Relaxed structures from a DFT study of the reaction NH3(g) + CH3* → NH2* + CH4(g) (exchange with a surface group; the molecule's H atom bonds to the surface group's C atom, and the rest of the molecule stays on the surface) at a surface Ga atom on otherwise H-covered Al0.25Ga0.75N(0001)

They can include metastable forms and reference structures, such as a clean host or a free molecule. Learned potentials proposed many of the starting structures, and made any amorphous part.

A slab (Al12B3CF9Ga36H20N48), relaxed in r2SCAN+rVV10 with the first 45 atoms held:
129
Lattice="10.9418 0 0 -5.4709 9.4759 0 0 0 25" pbc="T T F"
F 3.07 1.156 6
F 8.406 2.08 6
F -0.534 3.081 6
F -2.401 4.314 6
F 2.935 5.239 6
F 4.937 6.24 6
F 3.07 7.473 6
F -2.536 8.398 6
F -0.534 9.398 6
B 3.647 0 6.457
B -1.824 3.159 6.457
B 3.647 6.317 6.457
H 9.118 0 6.987
H 0.912 1.579 6.987
H 6.383 1.579 6.987
H 3.647 3.159 6.987
H 0.912 4.738 6.987
H 6.383 4.738 6.987
H -1.824 6.317 6.987
H -4.559 7.897 6.987
H 0.912 7.897 6.987
N 3.647 0 7.997
N 9.118 0 7.997
N 0.912 1.579 7.997
N 6.383 1.579 7.997
N -1.824 3.159 7.997
N 3.647 3.159 7.997
N 0.912 4.738 7.997
N 6.383 4.738 7.997
N -1.824 6.317 7.997
N 3.647 6.317 7.997
N -4.559 7.897 7.997
N 0.912 7.897 7.997
Ga 1.824 0 8.622
Ga 7.295 0 8.622
Ga -0.912 1.579 8.622
Al 4.559 1.579 8.622
Ga 1.824 3.159 8.622
Ga 7.294 3.159 8.622
Ga -0.912 4.738 8.622
Al 4.559 4.738 8.622
Al -3.647 6.317 8.622
Ga 1.824 6.317 8.622
Ga -0.912 7.897 8.622
Ga 4.559 7.897 8.622
N 4.61 1.58 10.515
N 4.557 4.74 10.499
N 7.265 6.354 10.501
N 7.322 0.036 10.563
N 10.01 1.536 10.569
N 1.825 3.148 10.55
N 7.264 3.126 10.573
N -0.918 4.735 10.56
N 1.824 6.321 10.559
N -0.899 7.893 10.561
N 4.577 7.939 10.587
N -3.666 9.439 10.568
Ga 3.651 0.008 11.187
Ga 0.905 1.565 11.201
Al 6.388 1.568 11.183
Ga 9.109 3.143 11.197
Ga 3.662 3.154 11.191
Ga 0.911 4.736 11.209
Ga 6.378 4.744 11.187
Ga -1.84 6.321 11.191
Ga 3.657 6.323 11.199
Ga 0.927 7.911 11.207
Al 6.376 7.896 11.178
Al 3.643 9.473 11.188
N 3.654 0.005 13.144
N 6.405 1.53 13.072
N 0.917 1.591 13.13
N 3.672 3.19 13.126
N 6.334 4.743 13.122
N 0.935 4.772 13.137
N -1.838 6.32 13.119
N 0.963 7.895 13.144
N 6.378 7.89 13.062
N 3.601 9.471 13.072
N -1.827 3.164 13.151
N 3.626 6.274 13.175
Ga 7.251 3.149 13.747
Al 1.806 6.32 13.739
Ga 4.563 7.919 13.733
Ga 10.031 1.545 13.751
Ga 4.591 1.608 13.763
Ga 1.837 3.167 13.819
Al 4.564 4.719 13.756
Ga -0.896 4.766 13.766
Ga 7.278 6.32 13.804
Ga -0.884 7.874 13.757
Ga -3.675 9.466 13.761
Al 1.828 9.474 13.762
N 1.77 6.317 15.643
N 1.847 9.442 15.626
N 1.804 0.001 15.716
N 10.016 1.526 15.705
N 4.581 1.605 15.717
N 1.804 3.191 15.729
N 7.267 3.154 15.701
N 4.567 4.727 15.651
N -0.873 4.754 15.726
N -3.644 6.328 15.707
N -0.861 7.878 15.714
N 4.552 7.947 15.696
Ga -1.82 3.154 15.993
Ga 3.631 6.325 15.953
Ga -1.812 9.473 16
Al 0.949 7.917 16.346
Al 0.927 4.744 16.382
Al 3.604 9.471 16.368
Ga 6.419 1.526 16.451
Ga 0.911 1.607 16.472
Ga 3.628 3.175 16.498
Ga 6.384 4.762 16.451
Ga -1.84 6.323 16.481
Ga 6.381 7.881 16.478
H 0.97 7.925 17.931
H 9.073 0.006 17.954
H 6.451 1.524 17.994
H 0.87 1.556 18.015
H 6.377 4.748 17.996
H 0.925 4.788 17.967
H -1.844 6.334 18.025
H 6.358 7.892 18.022
C 3.688 3.187 18.452
H 4.709 3.093 18.818
H 3.259 4.112 18.841
H 3.094 2.365 18.856

A slab (Al12B3CF9Ga36H23N49), relaxed in r2SCAN+rVV10 with the first 45 atoms held:
133
Lattice="10.9418 0 0 -5.4709 9.4759 0 0 0 25" pbc="T T F"
F 3.07 1.156 6
F 8.406 2.08 6
F -0.534 3.081 6
F -2.401 4.314 6
F 2.935 5.239 6
F 4.937 6.24 6
F 3.07 7.473 6
F -2.536 8.398 6
F -0.534 9.398 6
B 3.647 0 6.457
B -1.824 3.159 6.457
B 3.647 6.317 6.457
H 9.118 0 6.987
H 0.912 1.579 6.987
H 6.383 1.579 6.987
H 3.647 3.159 6.987
H 0.912 4.738 6.987
H 6.383 4.738 6.987
H -1.824 6.317 6.987
H -4.559 7.897 6.987
H 0.912 7.897 6.987
N 3.647 0 7.997
N 9.118 0 7.997
N 0.912 1.579 7.997
N 6.383 1.579 7.997
N -1.824 3.159 7.997
N 3.647 3.159 7.997
N 0.912 4.738 7.997
N 6.383 4.738 7.997
N -1.824 6.317 7.997
N 3.647 6.317 7.997
N -4.559 7.897 7.997
N 0.912 7.897 7.997
Ga 1.824 0 8.622
Ga 7.295 0 8.622
Ga -0.912 1.579 8.622
Al 4.559 1.579 8.622
Ga 1.824 3.159 8.622
Ga 7.294 3.159 8.622
Ga -0.912 4.738 8.622
Al 4.559 4.738 8.622
Al -3.647 6.317 8.622
Ga 1.824 6.317 8.622
Ga -0.912 7.897 8.622
Ga 4.559 7.897 8.622
N 4.611 1.581 10.511
N 4.556 4.74 10.501
N 7.266 6.355 10.501
N 7.321 0.036 10.564
N 10.011 1.536 10.57
N 1.825 3.148 10.551
N 7.264 3.125 10.574
N -0.918 4.735 10.562
N 1.823 6.322 10.56
N -0.898 7.893 10.558
N 4.577 7.939 10.589
N -3.667 9.439 10.564
Ga 3.651 0.009 11.182
Ga 0.907 1.563 11.204
Al 6.384 1.567 11.187
Ga 3.663 3.15 11.193
Ga 9.109 3.143 11.197
Ga 0.912 4.736 11.207
Ga 6.379 4.744 11.183
Ga -1.839 6.324 11.191
Ga 3.656 6.323 11.198
Ga 0.924 7.912 11.21
Al 6.378 7.899 11.179
Al 3.642 9.473 11.187
N 3.654 0.008 13.121
N 6.398 1.528 13.077
N 0.92 1.587 13.133
N 3.673 3.184 13.128
N 6.335 4.742 13.119
N 0.935 4.773 13.139
N -1.837 6.324 13.119
N 0.958 7.897 13.146
N 6.383 7.894 13.062
N 3.601 9.472 13.073
N -1.826 3.164 13.157
N 3.625 6.275 13.18
Ga 10.037 1.542 13.748
Ga 7.246 3.145 13.74
Al 4.565 4.714 13.745
Al 1.801 6.325 13.736
Ga 4.569 7.922 13.726
Ga 4.575 1.587 13.786
Ga 1.839 3.165 13.811
Ga -0.897 4.771 13.759
Ga 7.279 6.32 13.793
Ga -0.899 7.897 13.77
Ga -3.648 9.467 13.777
Al 1.825 9.474 13.756
N 4.57 4.728 15.642
N 1.847 9.441 15.626
N 10.018 1.524 15.711
N 4.569 1.596 15.72
N 1.804 3.193 15.726
N 7.268 3.154 15.701
N -0.871 4.753 15.726
N -3.645 6.323 15.702
N 1.77 6.32 15.65
N -0.869 7.887 15.697
N 4.553 7.948 15.697
N -3.652 9.475 15.707
Ga 3.634 6.325 15.936
Ga -1.819 3.153 15.982
Al 0.929 7.919 16.31
Ga -1.812 9.47 16.25
Ga 6.404 1.529 16.426
Ga 0.921 1.59 16.445
Al 0.929 4.742 16.377
Ga 6.384 4.762 16.441
Ga -1.83 6.334 16.444
Ga -4.552 7.893 16.442
Al 3.602 9.469 16.363
Ga 3.636 3.172 16.467
H 0.879 7.967 17.914
H 0.916 1.535 18
H 6.428 1.507 17.979
H 6.361 4.737 17.99
H 0.936 4.787 17.968
H -1.85 6.363 17.999
H -4.538 7.899 18.001
H 3.595 9.462 17.954
N -1.756 9.378 18.282
C 3.671 3.286 18.436
H -2.561 8.87 18.644
H -0.906 8.875 18.55
H 3.735 0.825 18.71
H 3.633 4.334 18.743
H 2.795 2.806 18.876
H 4.589 2.869 18.855

A slab (Al12B3F9Ga36H19N49), relaxed in r2SCAN+rVV10 with the first 45 atoms held:
128
Lattice="10.9418 0 0 -5.4709 9.4759 0 0 0 25" pbc="T T F"
F 3.07 1.156 6
F 8.406 2.08 6
F -0.534 3.081 6
F -2.401 4.314 6
F 2.935 5.239 6
F 4.937 6.24 6
F 3.07 7.473 6
F -2.536 8.398 6
F -0.534 9.398 6
B 3.647 0 6.457
B -1.824 3.159 6.457
B 3.647 6.317 6.457
H 9.118 0 6.987
H 0.912 1.579 6.987
H 6.383 1.579 6.987
H 3.647 3.159 6.987
H 0.912 4.738 6.987
H 6.383 4.738 6.987
H -1.824 6.317 6.987
H -4.559 7.897 6.987
H 0.912 7.897 6.987
N 3.647 0 7.997
N 9.118 0 7.997
N 0.912 1.579 7.997
N 6.383 1.579 7.997
N -1.824 3.159 7.997
N 3.647 3.159 7.997
N 0.912 4.738 7.997
N 6.383 4.738 7.997
N -1.824 6.317 7.997
N 3.647 6.317 7.997
N -4.559 7.897 7.997
N 0.912 7.897 7.997
Ga 1.824 0 8.622
Ga 7.295 0 8.622
Ga -0.912 1.579 8.622
Al 4.559 1.579 8.622
Ga 1.824 3.159 8.622
Ga 7.294 3.159 8.622
Ga -0.912 4.738 8.622
Al 4.559 4.738 8.622
Al -3.647 6.317 8.622
Ga 1.824 6.317 8.622
Ga -0.912 7.897 8.622
Ga 4.559 7.897 8.622
N 4.612 1.58 10.51
N 1.819 3.149 10.548
N 4.558 4.745 10.499
N 7.269 6.354 10.51
N 7.324 0.025 10.557
N 10.007 1.536 10.57
N 7.267 3.136 10.569
N -0.919 4.744 10.565
N 1.825 6.324 10.567
N -0.898 7.887 10.555
N 4.58 7.932 10.592
N -3.673 9.435 10.561
Ga 0.905 1.559 11.199
Al 6.403 1.567 11.158
Ga 3.659 3.159 11.177
Ga 9.112 3.15 11.195
Ga 0.91 4.739 11.21
Ga 6.375 4.748 11.195
Ga -1.838 6.33 11.217
Ga 3.657 6.321 11.211
Ga 0.915 7.91 11.221
Al 6.378 7.896 11.19
Ga -1.826 9.472 11.168
Al 3.644 9.466 11.184
N 6.445 1.528 13.029
N 0.915 1.581 13.127
N 3.665 3.189 13.108
N 6.321 4.744 13.142
N 0.934 4.775 13.142
N -4.556 7.892 13.078
N -1.827 9.471 13.1
N 3.606 9.457 13.067
N -1.819 3.179 13.151
N -1.834 6.341 13.157
N 3.625 6.265 13.204
N 0.938 7.897 13.163
Ga 10.025 1.542 13.728
Ga 4.609 1.573 13.656
Ga 7.256 3.149 13.73
Al 1.795 6.329 13.749
Ga 4.572 7.914 13.746
Al 1.833 9.467 13.745
Ga 1.827 3.16 13.786
Al 4.552 4.699 13.777
Ga -0.891 4.782 13.78
Ga 7.277 6.321 13.826
Ga -0.914 7.925 13.841
Ga -3.647 9.47 13.793
N 4.674 1.589 15.525
N 1.859 9.43 15.611
N 1.81 0.02 15.726
N 9.986 1.523 15.675
N 1.791 3.17 15.716
N 7.288 3.174 15.686
N 4.52 4.67 15.732
N 1.754 6.326 15.653
N 7.284 6.315 15.738
N 4.553 7.927 15.715
N -0.852 4.77 15.755
N -0.906 7.964 15.806
Ga -1.808 3.17 15.981
Ga 3.612 6.315 15.977
Ga 3.646 0.155 16.317
Ga 3.617 2.989 16.307
Ga 6.438 1.532 16.354
Ga 0.855 1.581 16.44
Al 0.952 4.743 16.387
Al 0.928 7.935 16.359
Al 3.6 9.463 16.36
Ga 6.385 4.743 16.474
Ga -1.839 6.359 16.507
Ga -4.545 7.9 16.482
N 3.518 1.593 17.828
H 9.077 0.039 17.947
H 6.378 1.551 17.909
H 1.014 7.93 17.947
H 0.72 1.619 17.984
H 1.095 4.736 17.975
H 6.326 4.666 18.021
H -4.56 7.917 18.031
H -1.857 6.29 18.053
H 4.38 1.595 18.37
H 2.742 1.601 18.485
